Relaxed point defects in Lu10Li10O19 (Imm2)

Each is one defect in a periodic cell, named by the atoms that it adds and removes. Nearby atoms may have rearranged, and its site needn't be the most stable one. Unless it was free, the lattice is the bulk crystal's, which may come from another functional.

One Lu vacancy (Li30Lu29O57, net moment 1 μB), relaxed in r2SCAN:
116
Lattice="0 0 10.1285 12.99 0 0 -19.4849 10.8925 -15.1928" pbc="T T T"
O -6.495 8.594 -10.356
O -15.155 8.737 -10.32
O -10.825 8.737 -10.32
Lu -8.667 8.698 -10.094
Lu -4.323 8.698 -10.094
Lu -12.99 8.776 -9.992
Li -15.034 8.517 -7.786
Li -10.946 8.517 -7.786
Li -6.495 8.471 -7.771
O -12.99 8.611 -7.797
O -8.613 8.733 -7.83
O -4.377 8.733 -7.83
Lu -8.676 6.513 -7.587
Lu -4.314 6.513 -7.587
Lu 0 6.455 -7.609
O -10.827 6.549 -7.325
O -6.495 6.541 -7.334
O -2.163 6.549 -7.325
Li -12.99 9.077 -5.915
O 0 6.357 -5.392
O -8.668 6.541 -5.35
O -4.322 6.541 -5.35
Li -8.709 8.729 -5.197
Li -4.281 8.729 -5.197
Li -4.334 4.409 -5.057
Li 4.334 4.409 -5.057
Lu -6.495 6.574 -5.067
Li 0 4.379 -5.05
Lu -10.856 6.559 -5.048
Lu -2.134 6.559 -5.048
O -6.495 4.391 -4.828
O -2.23 4.369 -4.761
O 2.23 4.369 -4.761
O -15.236 8.732 -4.758
O -10.744 8.732 -4.758
O -6.495 8.742 -4.739
O -2.117 2.159 -2.766
O 2.117 2.159 -2.766
O -10.788 6.538 -2.781
O -2.202 6.538 -2.781
O -6.495 6.579 -2.837
O 6.495 2.281 -2.733
Li 0 2.422 -2.706
Li 4.451 2.376 -2.721
Li 8.539 2.376 -2.721
Lu -6.495 4.437 -2.545
Lu -2.181 4.38 -2.523
Lu 2.181 4.38 -2.523
Li -8.693 6.577 -2.525
Li -4.297 6.577 -2.525
Lu -15.117 8.684 -2.491
Lu -10.863 8.684 -2.491
Lu -6.495 8.693 -2.486
O -4.332 4.344 -2.261
O 4.332 4.344 -2.261
O 0 4.351 -2.271
Li 0 6.567 -2.281
O -8.671 8.732 -2.184
O -4.319 8.732 -2.184
O -12.99 8.577 -2.139
Li 6.495 1.815 -0.851
O -2.173 4.351 -0.285
O 2.173 4.351 -0.285
O -6.495 4.536 -0.328
Li -2.214 2.163 -0.132
Li 2.214 2.163 -0.132
Lu -4.361 4.333 0.016
Lu 0 4.319 -0.003
Lu 4.361 4.333 0.016
Li -10.829 6.483 0.007
Li -6.495 6.513 0.014
Li -2.161 6.483 0.007
Lu 0 0 0.157
Lu 4.393 0 0.164
Lu 8.597 0 0.164
O 0 6.501 0.237
O 0 2.15 0.325
O 4.249 2.16 0.306
O 8.741 2.16 0.306
O -8.725 6.523 0.304
O -4.265 6.523 0.304
O 0 4.313 2.227
O 0 0 2.337
O 4.346 0 2.335
O 8.644 0 2.335
O -4.293 4.354 2.283
O 4.293 4.354 2.283
Li -2.198 4.316 2.539
Li 2.198 4.316 2.539
Lu 0 2.2 2.578
Lu 4.368 2.208 2.573
Lu 8.622 2.208 2.573
Li 2.18 0 2.764
Li 10.81 0 2.764
Li -6.495 4.325 2.785
Li 6.495 0 2.899
O -2.176 2.161 2.881
O 2.176 2.161 2.881
O 6.495 2.315 2.926
O 6.495 0 4.837
O 0 2.298 4.836
Li 4.485 0 4.857
Li 8.505 0 4.857
O 4.33 2.155 4.873
O 8.66 2.155 4.873
Li 0 0 4.987
Lu -2.172 2.194 5.099
Lu 2.172 2.194 5.099
Lu 6.495 2.116 5.201
O 2.031 0 5.339
O 10.959 0 5.339
Lu 2.072 0 7.584
Lu 10.918 0 7.584
O 2.157 0 9.745
O 10.833 0 9.745
O 6.495 0 9.875
